Relaxed structures: Pm-3m Sc3InN(110) on Pm-3m LaAlO3(110)

3 cells of Sc3InN(110) on 4 of LaAlO3(110), with [1-11] along [001]; the film is strained by −2.1% and −2.1% in the plane and +1.3% along its normal. The learned potential PET-MAD placed the film on the substrate, for up to three pairs of terminations. DFT then relaxed up to 6 Å on each side of the interface, with the rest of the substrate held and the rest of the film rigid, and the same atoms of each slab alone.

The interface (28 Al, 12 In, 28 La, 12 N, 84 O and 36 Sc atoms), relaxed in r2SCAN+rVV10:
200
Lattice="7.5497 0 0 0 10.6769 0 0 0 44.8" pbc="T T F"
O 1.888 4.324 6.531
O 5.663 4.324 6.531
O 1.888 9.662 6.531
O 5.663 9.662 6.531
O 0.001 2.528 7.431
O 3.776 2.528 7.431
O 0.001 7.867 7.431
O 3.776 7.867 7.431
La 0.001 5.275 7.495
La 3.776 5.275 7.495
La 0.001 10.613 7.495
La 3.776 10.613 7.495
Al 1.889 2.824 7.604
Al 5.664 2.824 7.604
Al 1.889 8.163 7.604
Al 5.664 8.163 7.604
O 1.889 1.278 8.739
O 5.664 1.278 8.739
O 1.889 6.617 8.739
O 5.664 6.617 8.739
O 1.887 3.895 9.057
O 5.662 3.895 9.057
O 1.887 9.234 9.057
O 5.662 9.234 9.057
O 0 0.019 10.215
Al 1.888 0.003 10.214
O 3.775 0.019 10.215
Al 5.663 0.003 10.214
La 3.773 2.647 10.24
La 7.548 2.647 10.24
Al 1.888 5.342 10.214
Al 5.663 5.342 10.214
O 0 5.357 10.215
O 3.775 5.357 10.215
La 3.773 7.986 10.24
La 7.548 7.986 10.24
O 1.888 1.38 11.508
O 5.663 1.38 11.508
O 1.888 6.718 11.508
O 5.663 6.718 11.508
O 1.89 4.064 11.623
O 5.664 4.064 11.623
O 1.89 9.403 11.623
O 5.664 9.403 11.623
La 0 0 12.891
La 3.775 0 12.891
O 0 2.669 12.891
Al 1.887 2.669 12.891
O 3.775 2.669 12.891
Al 5.662 2.669 12.891
La 0 5.338 12.891
La 3.775 5.338 12.891
O 0 8.008 12.891
Al 1.887 8.008 12.891
O 3.775 8.008 12.891
Al 5.662 8.008 12.891
O 1.887 1.335 14.225
O 5.662 1.335 14.225
O 1.887 4.004 14.225
O 5.662 4.004 14.225
O 1.887 6.673 14.225
O 5.662 6.673 14.225
O 1.887 9.342 14.225
O 5.662 9.342 14.225
O 0 0 15.56
Al 1.887 0 15.56
O 3.775 0 15.56
Al 5.662 0 15.56
La 0 2.669 15.56
La 3.775 2.669 15.56
O 0 5.338 15.56
Al 1.887 5.338 15.56
O 3.775 5.338 15.56
Al 5.662 5.338 15.56
La 0 8.008 15.56
La 3.775 8.008 15.56
O 1.887 1.335 16.895
O 5.662 1.335 16.895
O 1.887 4.004 16.895
O 5.662 4.004 16.895
O 1.887 6.673 16.895
O 5.662 6.673 16.895
O 1.887 9.342 16.895
O 5.662 9.342 16.895
La 0 0 18.229
La 3.775 0 18.229
O 0 2.669 18.229
Al 1.887 2.669 18.229
O 3.775 2.669 18.229
Al 5.662 2.669 18.229
La 0 5.338 18.229
La 3.775 5.338 18.229
O 0 8.008 18.229
Al 1.887 8.008 18.229
O 3.775 8.008 18.229
Al 5.662 8.008 18.229
O 1.897 4.056 19.503
O 5.652 9.395 19.497
O 1.895 1.382 19.637
O 5.647 1.359 19.584
O 5.667 4.014 19.565
O 1.933 6.693 19.588
O 5.611 6.702 19.615
O 1.902 9.364 19.56
O 0.01 0.003 20.855
Al 5.688 -0.001 20.876
O 3.765 0.05 20.924
La 7.52 2.607 20.888
La 3.766 2.698 20.879
Al 1.883 5.324 20.898
Al 5.673 5.327 20.924
O 7.543 5.435 20.851
La 0.04 8.022 20.905
La 3.743 7.975 20.898
Al 1.862 10.666 20.949
O 3.785 5.257 20.977
O 1.673 3.88 22.073
O 5.638 9.279 22.063
O 5.825 3.943 22.239
O 1.916 9.27 22.23
O 5.715 1.289 22.309
O 1.928 6.614 22.283
O 1.843 1.25 22.445
O 5.666 6.606 22.355
La 3.796 0.058 23.413
O 3.742 2.741 23.418
Al 5.677 8.118 23.416
Al 1.883 2.817 23.526
La 0.046 5.37 23.508
O 7.522 7.975 23.537
Al 5.609 2.705 23.596
O 3.839 7.923 23.612
La 3.868 5.384 23.748
Al 1.92 7.972 23.67
O 0.078 2.441 23.947
La 7.541 10.563 23.896
O 1.954 4.301 24.587
O 5.567 9.421 24.648
O 5.877 4.196 24.924
O 2.036 9.353 24.928
Sc 4.089 8.924 25.917
Sc 6.795 2.391 26.002
Sc 1.737 5.435 26.247
Sc 1.399 8.51 26.864
Sc 6.258 4.939 27.01
Sc 4.055 1.29 27.218
N 0.301 6.527 27.389
N 5.388 3.014 27.53
N 2.912 10.095 27.463
In 6.559 10.267 27.473
In 3.977 6.615 27.558
In 1.52 2.981 27.666
Sc 6.567 7.54 28.829
Sc 1.527 0.333 28.887
Sc 4.018 3.934 28.938
Sc 4.026 9.265 29.019
Sc 6.551 2.197 29.091
Sc 1.448 5.744 29.103
N 0.297 1.237 30.637
In 4.054 1.247 30.607
Sc 1.56 3.015 30.646
N 2.801 4.82 30.63
In 6.564 4.822 30.624
Sc 4.082 6.583 30.603
In 1.54 8.374 30.609
N 5.336 8.365 30.595
Sc 6.588 10.144 30.595
Sc 1.558 0.355 32.198
Sc 6.59 2.134 32.197
Sc 4.075 3.914 32.198
Sc 1.557 5.693 32.197
Sc 6.592 7.473 32.198
Sc 4.074 9.252 32.197
Sc 4.074 1.242 33.766
In 1.525 3.046 33.781
N 5.322 3.028 33.772
Sc 6.59 4.801 33.766
N 0.289 6.587 33.772
In 4.042 6.605 33.781
Sc 1.557 8.36 33.766
N 2.806 10.146 33.772
In 6.558 10.164 33.781
Sc 1.485 0.407 35.265
Sc 4.002 3.966 35.265
Sc 6.518 7.525 35.265
Sc 6.515 2.19 35.504
Sc 1.482 5.749 35.504
Sc 3.999 9.308 35.504
In 3.98 1.309 36.831
In 6.496 4.868 36.831
In 1.463 8.427 36.831
N 0.372 1.191 36.954
N 2.889 4.75 36.954
N 5.405 8.309 36.954
Sc 1.429 3.116 37.116
Sc 3.945 6.675 37.116
Sc 6.462 10.234 37.116
Sc 1.694 0.254 38.247
Sc 4.21 3.813 38.247
Sc 6.727 7.372 38.247

The strained slab of Pm-3m Sc3InN(110) alone (12 In, 12 N and 36 Sc atoms), relaxed in r2SCAN+rVV10:
60
Lattice="7.5497 0 0 0 10.6769 0 0 0 25.6" pbc="T T F"
Sc 6.609 2.002 6.664
Sc 1.576 5.561 6.664
Sc 4.092 9.12 6.664
Sc 3.914 1.237 7.926
Sc 6.43 4.796 7.926
Sc 1.397 8.355 7.926
N 5.342 2.893 8.035
N 0.309 6.452 8.035
N 2.826 10.011 8.035
In 1.431 2.993 8.105
In 3.947 6.552 8.105
In 6.464 10.111 8.105
Sc 1.431 0.324 9.495
Sc 3.947 3.882 9.495
Sc 6.464 7.441 9.495
Sc 6.479 2.09 9.695
Sc 1.446 5.649 9.695
Sc 3.963 9.208 9.695
N 0.233 1.173 11.218
In 3.988 1.184 11.2
Sc 1.496 2.947 11.221
N 2.749 4.732 11.218
In 6.504 4.743 11.2
Sc 4.013 6.506 11.221
In 1.471 8.302 11.2
N 5.266 8.291 11.218
Sc 6.529 10.065 11.221
Sc 1.499 0.278 12.803
Sc 6.531 2.057 12.801
Sc 4.016 3.837 12.803
Sc 1.498 5.616 12.801
Sc 6.532 7.396 12.803
Sc 4.014 9.175 12.801
Sc 4.014 1.166 14.371
In 1.466 2.97 14.386
N 5.263 2.952 14.377
Sc 6.53 4.725 14.371
N 0.23 6.511 14.377
In 3.982 6.529 14.386
Sc 1.497 8.284 14.371
N 2.746 10.07 14.377
In 6.499 10.088 14.386
Sc 1.426 0.33 15.87
Sc 3.942 3.889 15.87
Sc 6.459 7.448 15.87
Sc 6.456 2.114 16.109
Sc 1.423 5.673 16.109
Sc 3.939 9.232 16.109
In 3.92 1.233 17.436
In 6.437 4.792 17.436
In 1.404 8.351 17.436
N 0.312 1.114 17.559
N 2.829 4.673 17.559
N 5.346 8.232 17.559
Sc 1.369 3.039 17.721
Sc 3.886 6.598 17.721
Sc 6.402 10.157 17.721
Sc 1.634 0.178 18.852
Sc 4.151 3.737 18.852
Sc 6.667 7.295 18.852
